Relaxed structures from a DFT study of interstitial H near the interface of amorphous ZrO2 on amorphous Al2O3

They can include metastable forms and reference structures, such as a clean host or a free molecule. Learned potentials proposed many of the starting structures, and made any amorphous part.

A periodic cell (Al52HO158Zr40, charge -1), relaxed in HSE06:
251
Lattice="11 0 0 0 11 0 0 0 23.5601" pbc="T T T"
Al 1.484 1.778 0.075
Zr 10.927 6.558 0.104
Al 3.236 7.193 0.081
O 0.711 4.522 0.199
Zr 4.724 2.254 0.459
O 7.059 7.185 0.538
Zr 1.108 9.542 0.519
O 2.253 0.25 0.606
O 3.689 5.498 0.584
O 9.65 2.993 0.669
Zr 8.149 1.715 0.808
O 10.059 8.251 1.067
Zr 7.998 8.857 1.082
Zr 4.481 9.994 1.063
O 1.604 7.587 1.261
O 4.349 7.802 1.438
O 8.562 10.883 1.441
O 7.377 4.963 1.639
O 0.983 2.067 1.779
O 6.292 9.778 1.777
Zr 5.33 5.823 1.898
O 4.348 1.07 2.013
O 5.004 3.679 2.009
O 10.142 5.839 2.151
Zr 0 3.889 2.263
O 6.937 1.594 2.547
O 0.671 9.88 2.466
O 3.235 9.867 2.644
Zr 2.098 0.644 2.832
Zr 10.618 8.069 3.085
O 8.482 8.936 3.135
O 1.574 4.409 3.211
Zr 2.956 7.925 3.246
Zr 8.267 5.351 3.416
O 3.926 6.151 3.39
O 6.644 6.722 3.392
Zr 7.433 10.787 3.451
Zr 5.208 2.401 3.61
O 9.494 3.64 3.661
O 1.233 7.129 3.933
O 9.069 0.75 4.204
O 3.325 1.61 4.159
O 6.943 3.92 4.234
O 9.391 6.975 4.418
O 0.997 0.784 4.519
O 6.077 9.595 4.476
O 4.439 3.924 4.721
Zr 2.715 5.016 4.704
Zr 7.473 7.969 4.886
O 10.879 8.98 5.006
O 6.5 1.458 5.127
Zr 8.359 2.515 5.054
O 3.472 8.456 5.096
Zr 10.403 10.856 5.543
O 1.872 3.425 5.735
O 7.534 5.993 5.702
O 8.464 9.7 5.662
Zr 2.346 1.415 6.022
Zr 5.853 4.775 6.005
Zr 10.917 7.185 6.107
O 1.62 5.959 6.216
Zr 4.788 9.463 6.158
O 4.15 0.426 6.316
O 10.011 1.939 6.314
O 10.245 5.21 6.347
O 4.164 5.927 6.451
O 7.745 3.507 6.712
O 6.518 8.336 6.663
O 1.28 10.878 6.802
O 4.916 3.298 7.218
Zr 0.775 4.157 7.283
Zr 5.752 1.44 7.486
Zr 8.531 5.292 7.542
O 1.124 8.107 7.489
Zr 7.822 9.723 7.588
O 9.913 10.481 7.584
O 7.781 0.838 7.695
Zr 2.884 6.903 7.745
O 9.389 7.351 7.652
O 1.593 2.317 7.94
O 5.835 10.383 7.91
O 6.468 5.334 7.975
O 3.795 8.746 7.975
Zr 9.551 1.632 8.294
O 10.009 3.753 8.432
Zr 0.716 9.896 8.478
O 1.633 5.412 8.6
O 4.023 1.058 8.878
Zr 5.177 4.255 9.05
O 6.199 2.445 9.241
O 4.16 6.073 9.397
O 8.403 9.31 9.498
Zr 4.337 10.11 9.524
O 10.957 0.719 9.552
O 8.632 5.626 9.569
Zr 2.271 1.806 9.796
O 2.203 10.475 9.764
O 3.339 3.63 9.887
Zr 9.435 7.488 9.997
O 5.819 8.605 10.132
O 0.081 8.691 10.054
O 8.988 2.229 10.185
O 2.332 7.368 10.292
O 0.89 3.597 10.482
O 5.873 0.049 10.636
Zr 9.684 4.109 10.615
Zr 2.216 5.29 10.593
Zr 4.505 7.343 10.996
Zr 5.613 1.958 11.145
O 5.75 4.099 11.072
O 10.635 6.077 11.098
Zr 7.284 9.696 11.187
O 3.672 9.172 11.386
Zr 10.199 0.931 11.514
O 3.729 1.538 11.493
Zr 1.584 8.958 11.558
O 8.402 7.929 11.653
O 1.33 1.416 11.751
O 8.239 0.384 11.947
O 8.351 4.638 12.164
O 3.516 5.978 12.153
O 6.159 6.666 12.181
O 10.302 2.872 12.289
Al 1.034 3.154 12.281
Al 6.62 4.971 12.271
O 10.974 10.135 12.258
O 1.336 4.876 12.622
Al 0.114 6.135 12.807
Al 2.757 1.151 12.946
O 6.436 2.078 12.972
O 1.275 7.462 12.963
O 6.763 9.263 13.147
Al 7.34 7.566 13.19
O 2.114 10.423 13.391
Al 8.079 1.31 13.562
O 2.254 2.807 13.577
Al 2.864 6.498 13.742
O 9.855 0.774 13.789
O 4.193 0.625 13.945
O 6.747 4.752 14.023
Al 0.321 10.658 14.04
Al 8.556 4.515 14.061
O 10.081 5.557 14.067
H 8.63 7.206 14.086
O 3.506 8.162 14.176
O 8.667 2.793 14.434
Al 5.593 1.515 14.469
Al 3.519 9.978 14.5
O 4.413 5.86 14.701
O 7.003 0.458 14.759
Al 1.743 3.876 14.947
Al 6.726 9.69 14.896
O 6.546 7.509 14.982
O 0.868 1.123 15.095
Al 10.265 2.085 15.058
O 1.991 5.69 15.145
Al 5.535 4.676 15.293
Al 4.787 7.562 15.266
O 0.03 3.675 15.381
O 10.757 9.66 15.364
O 5.287 2.908 15.497
O 5.06 9.534 15.523
O 8.147 9.231 15.826
O 8.476 5.21 15.938
Al 10.362 5.407 15.936
Al 8.145 7.371 15.977
O 2.893 10.636 16.025
O 2.561 3.022 16.227
Al 2.145 1.212 16.301
O 9.932 7.202 16.283
O 9.588 1.202 16.455
Al 9.268 10.422 16.524
Al 0.029 8.507 16.661
Al 2.269 6.234 16.926
O 4.199 7.347 16.918
O 5.893 4.869 17.066
O 5.135 0.813 17.214
O 0.628 5.503 17.236
Al 4.259 10.318 17.21
Al 5.483 2.468 17.268
O 1.576 7.901 17.322
O 7.237 2.816 17.504
Al 7.772 4.6 17.498
O 7.3 7.171 17.617
Al 8.495 1.64 17.738
O 10.337 9.749 17.795
O 7.965 10.966 17.808
O 2.353 1.468 18.009
Al 2.535 3.295 18.014
O 3.144 5.13 18.026
Al 5.573 7.639 17.996
O 9.54 4.216 18.166
O 5.495 9.381 18.208
O 2.913 10.073 18.493
O 4.38 3.138 18.584
Al 4.883 4.961 18.601
Al 0.048 5.044 18.859
Al 2.048 8.641 18.875
Al 6.904 10.172 18.921
O 1.085 3.567 19.042
O 7.566 5.045 19.24
O 9.08 1.943 19.335
O 5.269 6.574 19.347
Al 7.918 6.856 19.391
Al 10.618 10.377 19.44
O 9.668 6.669 19.456
Al 2.519 0.523 19.553
O 7.604 8.744 19.69
Al 8.812 3.742 19.79
O 0.558 8.922 19.82
O 0.707 0.671 19.861
O 1.056 6.161 19.992
O 2.937 7.918 20.19
O 6.611 0.377 20.272
Al 0.779 2.453 20.445
Al 10.873 7.407 20.436
O 2.594 2.09 20.479
O 5.25 4.429 20.46
O 9.286 10.661 20.527
Al 3.876 3.23 20.63
Al 8.18 1.22 20.705
O 10.289 3.847 20.849
O 3.622 10.672 20.84
O 7.719 2.972 20.99
Al 2.559 6.304 20.965
Al 5.62 6.067 21.186
O 7.205 6.88 21.167
Al 5.196 0.259 21.449
O 2.897 4.564 21.378
Al 7.139 8.613 21.387
Al 3.859 8.884 21.396
O 4.975 2.223 21.631
O 5.568 9.34 21.634
Al 6.311 3.449 21.81
O 4.248 6.973 21.941
O 10.65 7.711 22.126
O 0.5 2.318 22.288
Al 9.397 10.488 22.262
O 8.483 0.98 22.474
O 6.278 5.034 22.615
O 1.866 6.418 22.639
O 8.201 9.257 22.625
Al 10.332 3.725 22.682
O 9.329 5.318 22.998
O 10.933 10.541 22.969
Al 2.467 4.638 23.15
O 3.078 8.976 23.083
O 5.107 0.336 23.24
O 6.622 2.679 23.475
O 2.882 2.907 23.504
Al 7.673 5.619 23.542

A periodic cell (Al52HO158Zr40, charge -1), relaxed in HSE06:
251
Lattice="11 0 0 0 11 0 0 0 23.5601" pbc="T T T"
Al 3.282 7.137 0.066
O 0.702 4.515 0.156
Zr 0.019 6.558 0.173
Zr 4.623 2.276 0.432
Zr 1.091 9.465 0.385
O 9.604 3.097 0.529
O 3.736 5.416 0.539
O 2.284 0.153 0.581
O 7.093 7.234 0.552
Zr 8.112 1.811 0.808
Zr 8.027 8.9 1.041
Zr 4.455 9.993 1.021
O 10.073 8.273 1.065
O 1.649 7.558 1.26
O 4.361 7.769 1.413
O 8.543 10.948 1.41
O 7.421 4.974 1.62
O 0.851 1.952 1.686
O 6.286 9.798 1.724
Zr 5.338 5.793 1.896
O 4.329 1.088 1.993
O 4.992 3.679 2.011
O 10.229 5.854 2.118
Zr 10.987 3.821 2.176
O 0.75 9.798 2.385
O 6.945 1.637 2.581
O 3.315 9.868 2.676
Zr 2.069 0.588 2.767
O 1.582 4.322 3.112
Zr 10.642 8.041 3.069
O 8.471 8.947 3.105
Zr 2.966 7.925 3.219
Zr 8.261 5.334 3.429
O 3.915 6.136 3.362
O 6.635 6.689 3.389
Zr 7.39 10.784 3.368
Zr 5.159 2.395 3.602
O 9.464 3.585 3.57
O 1.262 7.064 3.888
O 3.276 1.591 4.119
O 8.999 0.668 4.25
O 6.936 3.929 4.232
O 9.387 6.955 4.386
O 0.966 0.715 4.467
O 6.103 9.614 4.478
Zr 2.653 5.003 4.619
O 4.398 3.93 4.697
Zr 7.467 7.964 4.878
Zr 8.327 2.479 5.025
O 10.926 8.947 4.958
O 3.478 8.421 5.091
O 6.432 1.493 5.153
Zr 10.392 10.805 5.546
O 1.821 3.405 5.66
O 7.528 5.986 5.703
O 8.549 9.544 5.723
Zr 2.308 1.399 5.968
Zr 5.825 4.768 5.992
Zr 10.895 7.154 6.093
Zr 4.771 9.453 6.148
O 1.604 5.941 6.17
O 4.12 0.414 6.299
O 10.015 1.92 6.266
O 10.22 5.17 6.289
O 4.158 5.919 6.468
O 6.49 8.328 6.647
O 7.757 3.473 6.693
O 1.263 10.863 6.781
O 4.898 3.275 7.184
Zr 0.753 4.129 7.225
Zr 5.729 1.416 7.437
Zr 8.522 5.238 7.526
O 1.113 8.101 7.456
O 7.771 0.811 7.617
Zr 7.802 9.709 7.591
O 9.914 10.469 7.609
Zr 2.875 6.907 7.704
O 9.434 7.27 7.668
O 1.589 2.321 7.903
O 5.815 10.363 7.92
O 6.449 5.294 7.958
O 3.774 8.741 7.952
Zr 9.55 1.615 8.249
O 10.031 3.723 8.414
O 1.562 5.445 8.542
Zr 0.742 9.877 8.471
O 4.006 1.001 8.893
Zr 5.128 4.235 9.026
O 6.17 2.417 9.203
O 4.12 6.061 9.438
O 0.017 0.745 9.511
O 8.362 9.225 9.475
Zr 4.33 10.044 9.545
O 8.614 5.571 9.551
O 3.241 3.644 9.747
Zr 2.269 1.777 9.78
O 2.208 10.424 9.795
Zr 9.472 7.423 9.929
O 8.94 2.169 10.105
O 0.056 8.715 10.052
O 5.774 8.505 10.17
O 2.297 7.392 10.262
Zr 2.164 5.32 10.481
Zr 9.592 4.046 10.635
O 0.845 3.733 10.655
O 5.86 10.966 10.68
O 5.64 4.062 11.036
Zr 5.609 1.913 11.087
O 10.633 6.068 11.104
Zr 4.503 7.268 11.096
Zr 7.296 9.61 11.203
O 3.692 1.618 11.425
O 3.669 9.108 11.437
Zr 10.229 0.825 11.458
O 8.452 7.84 11.604
Zr 1.575 8.921 11.575
O 1.307 1.431 11.73
O 8.31 0.252 11.928
O 8.267 4.482 12.136
O 10.174 2.706 12.229
O 3.252 5.913 12.18
O 6.173 6.531 12.217
Al 6.529 4.779 12.332
O 0.009 10.105 12.31
Al 0.87 3.164 12.37
O 6.624 2.108 12.796
Al 2.762 1.224 12.91
Al 10.789 6.272 12.877
O 1.157 7.449 13.001
Al 7.553 7.329 13.131
O 0.672 4.771 13.225
O 6.953 9.09 13.159
Al 8.154 1.341 13.505
O 2.143 10.488 13.457
O 2.131 2.841 13.581
O 4.307 0.632 13.737
O 9.135 6.315 13.711
H 4.669 3.292 13.759
Al 2.807 6.572 13.808
O 9.87 0.757 13.857
O 6.681 4.616 14.097
O 3.608 8.186 14.114
Al 0.354 10.675 14.094
Al 8.444 4.567 14.194
Al 5.57 1.747 14.263
O 8.703 2.83 14.447
Al 3.662 10.04 14.428
O 6.986 0.533 14.645
O 4.4 5.839 14.626
Al 6.843 9.777 14.802
Al 1.517 4.086 14.852
O 6.806 7.297 14.894
Al 10.248 2.117 15.118
Al 5.256 4.374 15.142
O 0.858 1.164 15.17
O 1.971 5.83 15.237
Al 4.946 7.483 15.162
O 5.21 9.482 15.444
O 10.81 9.625 15.405
O 10.848 3.826 15.535
O 5.329 2.62 15.803
O 8.198 9.222 15.815
O 8.467 5.172 16.023
O 3.197 10.89 15.955
Al 8.19 7.351 16.085
Al 2.233 1.367 16.227
O 2.43 3.208 16.167
O 9.951 7.097 16.424
O 9.624 1.227 16.514
Al 9.295 10.432 16.567
Al 10.25 5.191 16.663
Al 0.042 8.46 16.705
O 4.245 7.299 16.808
O 5.781 4.859 17.021
Al 2.329 6.275 16.972
Al 4.333 10.312 17.234
O 1.617 7.928 17.345
Al 5.567 2.306 17.511
Al 7.519 4.701 17.475
O 0.763 5.518 17.529
O 7.302 7.152 17.637
O 7.278 2.87 17.682
O 8.008 0.013 17.827
Al 8.552 1.676 17.797
O 10.338 9.711 17.825
O 5.384 0.623 17.857
O 2.52 1.554 17.939
Al 2.552 3.391 17.964
Al 5.552 7.567 17.955
O 3.183 5.156 18.091
O 9.69 4.391 18.197
O 5.457 9.265 18.168
O 2.92 10.082 18.386
Al 4.889 4.952 18.616
O 4.401 3.14 18.652
Al 6.71 10.358 18.815
Al 2.1 8.661 18.886
O 1.2 3.526 19.155
Al 0.193 5.004 19.2
O 7.619 5.156 19.21
O 5.268 6.559 19.339
O 9.183 2.055 19.365
Al 7.947 7.029 19.428
Al 10.666 10.384 19.433
Al 2.661 0.513 19.453
O 7.531 8.925 19.631
O 0.834 0.643 19.732
O 9.652 6.994 19.705
Al 8.814 3.868 19.758
O 0.666 9.003 19.864
O 1.077 6.249 20.173
O 3.02 7.923 20.168
O 6.674 0.438 20.332
Al 0.968 2.301 20.409
O 2.72 1.983 20.512
O 5.322 4.442 20.472
Al 3.94 3.218 20.593
Al 10.97 7.572 20.618
O 9.431 10.782 20.594
Al 8.244 1.288 20.719
O 3.73 10.63 20.747
O 10.255 4.237 20.766
O 7.799 3.056 21.017
Al 2.659 6.314 21.001
O 7.201 7.025 21.141
Al 5.694 6.1 21.165
O 2.946 4.533 21.348
Al 7.196 8.77 21.341
Al 3.934 8.883 21.385
Al 5.236 0.302 21.463
O 5.026 2.248 21.627
Al 6.353 3.485 21.828
O 5.613 9.388 21.752
O 4.291 6.961 21.932
O 0.426 2.402 22.121
O 0.055 8.069 22.333
Al 9.485 10.636 22.338
O 8.452 1.044 22.497
Al 10.326 3.854 22.562
O 6.387 5.095 22.583
O 8.343 9.31 22.59
O 1.926 6.351 22.663
O 9.392 5.505 22.97
O 3.082 8.936 23.047
Al 2.466 4.556 23.118
O 0.015 10.946 23.105
O 5.053 0.383 23.239
Al 1.249 1.547 23.515
O 6.567 2.723 23.501
O 2.743 2.789 23.459
Al 7.728 5.693 23.553

A periodic cell (Al104HO316Zr80, net moment 1 μB), relaxed in HSE06:
501
Lattice="11 11 0 -11 11 0 0 0 23.5601" pbc="T T T"
Al 3.276 7.127 0.095
Al 3.272 18.137 0.097
O 0.698 4.505 0.162
Zr 0.011 6.55 0.184
O 0.701 15.506 0.16
Zr 0.014 17.553 0.178
Zr 1.092 9.46 0.403
Zr -6.38 13.233 0.427
Zr 4.616 13.229 0.432
Zr 1.094 20.467 0.391
O -1.402 3.079 0.526
O -3.916 7.24 0.519
O 7.118 7.26 0.488
O -1.399 14.074 0.535
O 3.73 5.403 0.556
O -8.719 11.148 0.584
O 2.285 11.143 0.587
O 3.728 16.415 0.56
Zr -2.881 12.768 0.814
Zr 8.11 12.79 0.803
O -0.927 8.269 1.065
Zr -2.984 8.906 1.061
Zr 8.038 8.908 1.054
Zr -6.531 9.98 1.058
Zr 4.466 9.97 1.056
O -0.916 19.277 1.061
O 1.647 7.551 1.277
O 1.641 18.563 1.275
O 4.364 7.748 1.439
O -6.638 7.763 1.439
O -2.423 10.918 1.396
O 8.562 10.943 1.407
O -3.59 4.978 1.603
O -3.591 15.993 1.605
O 0.851 1.95 1.681
O 6.298 9.796 1.742
O 0.858 12.947 1.683
O -4.704 9.806 1.76
Zr -5.665 5.774 1.898
Zr 5.328 5.755 1.908
O 4.33 12.048 1.997
O -6.671 12.051 1.989
O -6.015 14.638 2.008
O 4.983 14.651 2.005
O -0.788 5.842 2.116
O -0.783 16.849 2.111
Zr -0.002 3.811 2.183
Zr -0.001 14.81 2.172
O 0.729 9.815 2.386
O 0.733 20.826 2.379
O -4.054 12.587 2.559
O 6.942 12.616 2.569
O 3.297 9.838 2.7
O -7.703 9.852 2.7
Zr -8.941 11.58 2.769
Zr 2.078 11.584 2.764
O 1.585 4.311 3.131
Zr -0.383 8.066 3.071
O -2.523 8.932 3.115
O 8.486 8.952 3.108
O 1.591 15.325 3.11
Zr -0.35 19.065 3.064
Zr 2.963 7.896 3.254
Zr 2.987 18.921 3.27
Zr -2.726 5.334 3.4
O 3.914 6.1 3.375
O -4.354 6.692 3.384
O 6.642 6.697 3.374
Zr 7.409 10.787 3.406
Zr -2.714 16.349 3.404
O 3.932 17.127 3.383
Zr -3.581 10.774 3.459
O -1.525 3.593 3.575
Zr -5.813 13.338 3.583
Zr 5.177 13.378 3.596
O -1.515 14.607 3.567
O 1.224 7.108 3.922
O 1.261 18.09 3.911
O -7.695 12.534 4.129
O 3.293 12.586 4.114
O -1.916 11.728 4.154
O 9.034 11.705 4.219
O -4.048 14.91 4.194
O 6.946 14.926 4.221
O -1.621 6.947 4.39
O -1.594 17.97 4.376
O -4.948 9.565 4.463
O 6.089 9.597 4.469
O -10.032 11.734 4.468
O 0.989 11.728 4.465
Zr 2.708 4.929 4.639
Zr 2.677 15.976 4.618
O -6.563 14.852 4.704
O 4.416 14.904 4.703
Zr -3.542 7.95 4.87
Zr 7.478 7.957 4.861
O -0.133 8.958 4.976
Zr -2.642 13.486 4.99
Zr 8.344 13.492 5.022
O -0.081 19.968 4.959
O 3.481 8.367 5.134
O -4.483 12.408 5.088
O 6.469 12.469 5.138
O -7.524 8.403 5.158
Zr -0.605 10.837 5.505
Zr 10.394 10.829 5.538
O -2.553 9.705 5.625
O 1.842 3.371 5.693
O -3.485 5.99 5.712
O 8.519 9.612 5.684
O 1.837 14.397 5.669
O -3.432 16.971 5.653
Zr -8.669 12.387 5.971
Zr 2.336 12.397 5.963
Zr -5.113 15.729 5.952
Zr 5.84 15.741 5.994
O 1.634 5.9 6.139
Zr -0.061 7.136 6.055
Zr 4.79 9.444 6.146
Zr -0.063 18.169 6.067
Zr -6.205 9.471 6.165
O 1.637 16.941 6.158
O -0.991 1.923 6.285
O -0.76 5.174 6.316
O 4.143 11.407 6.291
O -0.99 12.911 6.256
O -0.743 16.185 6.282
O 4.191 5.866 6.387
O -6.854 11.439 6.374
O 4.18 16.901 6.466
O 6.516 8.313 6.636
O -3.245 3.486 6.69
O -4.482 8.341 6.656
O -3.237 14.487 6.659
O -9.728 10.864 6.772
O 1.284 10.868 6.767
O -6.039 14.286 7.202
O 4.891 14.254 7.194
Zr 0.783 15.147 7.227
Zr 0.773 4.127 7.258
O 1.141 8.075 7.425
O 1.13 19.113 7.449
Zr -2.483 5.264 7.509
Zr -5.238 12.433 7.527
Zr 5.734 12.401 7.454
Zr -2.444 16.251 7.5
Zr 2.939 6.864 7.615
O -1.59 7.315 7.631
Zr -3.175 9.726 7.567
Zr 7.815 9.706 7.574
O -1.076 10.451 7.563
O 9.921 10.473 7.603
O 7.768 11.811 7.649
O -1.563 18.291 7.646
O -3.209 11.829 7.682
Zr 2.906 17.921 7.665
O 1.614 2.306 7.948
O 3.783 8.718 7.949
O 5.825 10.341 7.908
O -5.158 10.365 7.949
O 1.583 13.321 7.914
O -4.502 16.342 7.912
O -4.56 5.281 7.968
O -7.207 8.749 7.974
Zr -1.405 12.607 8.242
Zr -1.455 1.616 8.266
O -0.959 3.724 8.437
Zr 0.747 9.849 8.418
O -0.948 14.729 8.393
O 1.58 5.463 8.532
O 1.581 16.478 8.538
Zr 0.749 20.901 8.465
O 3.996 11.976 8.886
O -6.876 12.064 9.025
Zr 5.123 15.227 9.029
Zr -5.804 15.303 9.007
O 6.167 13.42 9.216
O -4.747 13.491 9.237
O 4.125 6.119 9.34
O 4.109 17.067 9.448
O -0.012 0.746 9.541
O -2.402 5.589 9.527
O 8.371 9.232 9.471
O -2.627 9.262 9.472
Zr 4.351 9.995 9.55
O 0.021 11.707 9.504
O -2.351 16.572 9.539
Zr -6.662 10.065 9.558
O 3.353 3.621 9.714
O 2.202 10.37 9.795
O -8.778 10.494 9.773
Zr -8.748 12.826 9.834
Zr 2.312 12.775 9.758
O 3.233 14.641 9.757
Zr -1.539 7.445 9.897
Zr -1.511 18.442 9.903
O 0.081 8.684 10.006
O 0.077 19.724 10.043
O -2.06 2.19 10.129
O -1.989 13.188 10.107
O -5.231 8.535 10.189
O 5.763 8.507 10.22
O 2.307 18.419 10.315
Zr 2.336 5.323 10.448
O 2.307 7.371 10.516
Zr 2.166 16.35 10.477
O 0.936 3.724 10.643
Zr -1.38 4.088 10.606
O 5.883 10.972 10.628
O 0.847 14.758 10.642
Zr -1.341 15.063 10.597
O -5.165 10.98 10.755
Zr -5.469 12.928 11.048
O -0.462 6.057 11.103
Zr -6.536 7.307 11.091
Zr 5.663 12.887 11.11
O 5.612 15.038 11.061
O -5.389 15.106 11.067
O -0.334 17.085 11.089
Zr 4.413 7.246 11.195
Zr -3.696 9.636 11.186
Zr 7.275 9.586 11.175
O -7.35 9.153 11.449
Zr -0.775 11.871 11.443
Zr -0.816 0.896 11.479
Zr 1.589 9.032 11.512
O 3.691 9.18 11.473
O 3.753 12.602 11.456
O -7.355 12.675 11.513
O -2.556 7.863 11.586
O -2.538 18.827 11.583
Zr 1.552 19.96 11.585
O 1.34 12.455 11.713
O 1.261 1.459 11.794
O -2.725 11.327 11.904
O 8.227 11.337 11.938
O -2.762 4.48 12.13
O -2.684 15.466 12.123
O -0.808 2.804 12.237
O -4.848 6.573 12.197
O 3.258 16.924 12.202
Al -4.48 4.845 12.271
O 6.183 6.536 12.269
O -0.028 10.145 12.272
O -0.779 13.733 12.257
Al -4.395 15.821 12.26
O -0.047 21.124 12.292
Al 0.894 3.262 12.371
Al 0.918 14.186 12.355
O 3.251 5.92 12.508
Al -0.339 6.304 12.846
Al 2.761 12.226 12.905
O -4.547 13.074 12.872
O 6.472 13.104 12.949
Al -0.203 17.283 12.859
Al -8.311 12.251 12.961
O 1.143 18.473 13.018
Al -3.472 7.362 13.102
O 0.928 7.567 13.052
O -4.038 9.108 13.149
Al -3.42 18.341 13.12
O 7 9.088 13.16
O 0.707 15.792 13.212
O 0.641 4.867 13.269
O -8.901 10.476 13.429
O 2.116 10.475 13.408
Al -2.885 12.317 13.477
Al 8.108 12.336 13.517
O 2.224 13.89 13.55
O 2.184 2.944 13.574
O -1.964 6.339 13.703
O -1.864 17.309 13.692
H 4.275 5.611 13.782
Al 2.352 6.782 13.775
O 4.242 11.644 13.845
O -6.79 11.67 13.849
O 9.838 11.787 13.833
Al 2.756 17.588 13.81
O -1.179 11.734 13.852
O -4.397 4.634 14.037
O -4.31 15.567 14.022
Al -2.616 4.561 14.128
O -7.452 8.197 14.143
Al 0.315 10.668 14.054
Al -2.521 15.541 14.12
Al 0.311 21.683 14.059
O 3.466 8.145 14.21
O -2.352 2.835 14.445
Al -7.427 10.028 14.446
Al 3.569 10.014 14.442
Al -5.364 12.507 14.359
Al 5.623 12.529 14.414
O -2.35 13.801 14.425
O 4.546 5.744 14.729
O -3.971 11.441 14.678
O 7.027 11.453 14.717
O 4.379 16.876 14.664
Al -4.149 9.666 14.831
Al 6.857 9.68 14.822
Al 1.514 15.075 14.842
Al 1.522 4.109 14.867
O 6.777 7.314 14.913
O -4.244 7.355 14.907
O 0.852 1.194 15.1
Al -0.779 2.134 15.093
O 0.846 12.187 15.082
Al -0.786 13.101 15.077
Al -6.105 7.547 15.189
Al 4.901 7.55 15.185
O 2.004 5.855 15.274
Al 5.394 15.624 15.304
O 1.947 16.819 15.253
O -5.825 9.505 15.437
O 5.171 9.459 15.376
O -0.182 9.635 15.405
Al -5.39 15.503 15.381
O -0.213 20.646 15.396
O -0.168 3.832 15.518
O -0.195 14.832 15.47
O -5.697 13.749 15.6
O 5.215 13.826 15.559
O -2.774 9.172 15.83
O 8.209 9.174 15.842
O -2.583 5.21 15.971
O -7.93 10.803 15.978
O 3.054 10.78 15.969
O -2.58 16.186 15.975
Al -2.802 7.299 16.071
Al -2.809 18.309 16.097
O 2.391 3.193 16.185
Al -8.819 12.338 16.24
Al 2.169 12.324 16.231
O 2.36 14.174 16.178
O -1.024 7.076 16.387
O -1.037 18.078 16.389
Al -1.683 10.413 16.544
Al 9.303 10.42 16.546
O -1.372 12.215 16.5
O 9.6 12.219 16.485
Al -0.771 5.186 16.625
Al -0.77 16.18 16.609
Al 0.048 8.454 16.7
Al 0.036 19.459 16.686
O 4.34 7.297 16.834
O -6.701 7.351 16.848
Al 2.264 6.246 17.025
Al 2.241 17.24 16.993
O -5.107 15.867 17.102
O 5.825 15.882 17.063
Al -6.671 10.289 17.202
Al 4.311 10.332 17.212
Al 5.486 13.428 17.329
O 1.602 18.91 17.345
O 1.624 7.916 17.358
O 5.277 11.751 17.434
Al -5.479 13.356 17.389
Al -3.385 4.678 17.51
O 0.711 5.499 17.548
O 7.23 13.86 17.532
Al -3.321 15.641 17.549
O 0.692 16.494 17.545
O -5.692 11.689 17.57
O -3.745 13.83 17.576
O -3.656 7.126 17.661
Al 8.482 12.657 17.744
O -3.645 18.142 17.685
O -0.653 9.699 17.822
O -2.979 10.972 17.815
O 8.003 10.976 17.813
Al -2.475 12.644 17.77
O -0.662 20.705 17.815
O -8.531 12.537 17.946
O 2.449 12.526 17.942
Al 2.526 3.376 17.98
Al -5.399 7.595 17.989
Al 5.614 7.609 17.996
Al 2.502 14.37 17.972
O -1.433 4.383 18.124
O 3.188 5.163 18.094
O -1.444 15.357 18.113
O 3.16 16.16 18.07
O -5.48 9.312 18.187
O 5.528 9.342 18.161
O -8.051 10.058 18.405
O 2.955 10.065 18.417
O -6.598 14.151 18.593
O 4.374 14.155 18.588
Al 4.865 15.967 18.638
Al 4.899 4.963 18.653
Al 2.108 8.652 18.903
Al -4.157 10.248 18.872
Al 6.876 10.222 18.894
Al 2.107 19.643 18.888
O 1.144 3.537 19.145
O 1.128 14.535 19.141
Al 0.125 5.036 19.228
Al 0.123 16.046 19.23
O -1.905 2.054 19.316
O -3.415 5.111 19.255
O -1.869 13.038 19.346
O -3.392 16.101 19.283
O -5.722 6.568 19.355
O 5.302 6.577 19.36
Al -0.338 10.367 19.437
Al -0.331 21.376 19.426
Al -3.014 6.954 19.453
Al -8.344 11.496 19.456
Al 2.638 11.502 19.466
Al -3.007 17.94 19.47
O -1.286 6.846 19.675
O -3.374 8.844 19.674
O 7.636 8.829 19.695
O -1.275 17.824 19.671
Al -2.22 3.831 19.776
O -10.169 11.63 19.752
O 0.818 11.627 19.76
Al -2.206 14.814 19.802
O 0.646 19.973 19.842
O 0.651 8.974 19.856
O 1.102 6.226 20.182
O 3.023 7.911 20.183
O 1.109 17.227 20.179
O 3.014 18.916 20.184
O -4.333 11.408 20.283
O 6.659 11.406 20.272
Al 0.968 2.304 20.403
Al 0.948 13.307 20.404
O -8.279 12.995 20.474
O 2.704 12.999 20.476
O -5.693 15.43 20.461
O 5.297 15.427 20.456
Al -0.016 7.535 20.621
O -1.582 10.763 20.589
O 9.418 10.786 20.569
Al -7.058 14.21 20.603
Al 3.932 14.21 20.598
Al -0.01 18.536 20.614
O -0.777 4.215 20.749
Al -2.769 12.252 20.721
Al 8.22 12.272 20.705
O -7.287 10.626 20.765
O 3.706 10.626 20.772
O -0.763 15.212 20.756
Al 2.669 6.302 21.026
O -3.209 14.013 21.048
O 7.782 14.027 21.035
Al 2.672 17.306 21.028
Al -5.31 6.076 21.174
Al 5.695 6.075 21.187
O -3.77 6.963 21.162
O -3.759 17.955 21.179
O 2.95 4.52 21.363
Al -3.785 8.701 21.384
Al 7.218 8.69 21.407
Al -7.068 8.872 21.396
Al 3.932 8.87 21.402
O 2.947 15.522 21.364
Al -5.761 11.27 21.451
Al 5.234 11.273 21.45
O -5.97 13.221 21.615
O 5.023 13.215 21.605
O -5.371 9.36 21.695
O 5.63 9.358 21.691
Al 6.338 14.455 21.843
O -6.705 6.946 21.942
O 4.297 6.944 21.945
Al -4.648 14.449 21.858
O 0.426 2.407 22.113
O 0.421 13.4 22.12
O 0.036 8.042 22.324
Al -1.513 10.611 22.342
Al 9.49 10.634 22.32
O 0.035 19.041 22.315
O -2.568 12.002 22.492
O 8.429 12.019 22.481
Al -0.683 3.846 22.568
O -4.634 5.065 22.584
O -2.645 9.28 22.599
O 8.367 9.302 22.594
Al -0.68 14.842 22.578
O -4.633 16.061 22.594
O 1.927 6.343 22.679
O 1.927 17.346 22.681
O -1.612 5.491 22.962
O -1.607 16.483 22.962
Al 2.465 4.542 23.133
O -7.907 8.925 23.061
O 3.096 8.92 23.066
O 0.026 10.933 23.087
Al 2.468 15.545 23.134
O 0.024 21.94 23.078
O -5.942 11.338 23.229
O 5.056 11.336 23.23
Al 1.246 1.54 23.511
O 2.746 2.773 23.452
Al -3.283 5.696 23.531
Al 1.244 12.532 23.512
O -4.441 13.685 23.511
O 6.547 13.691 23.502
O 2.747 13.773 23.455
Al -3.276 16.697 23.533
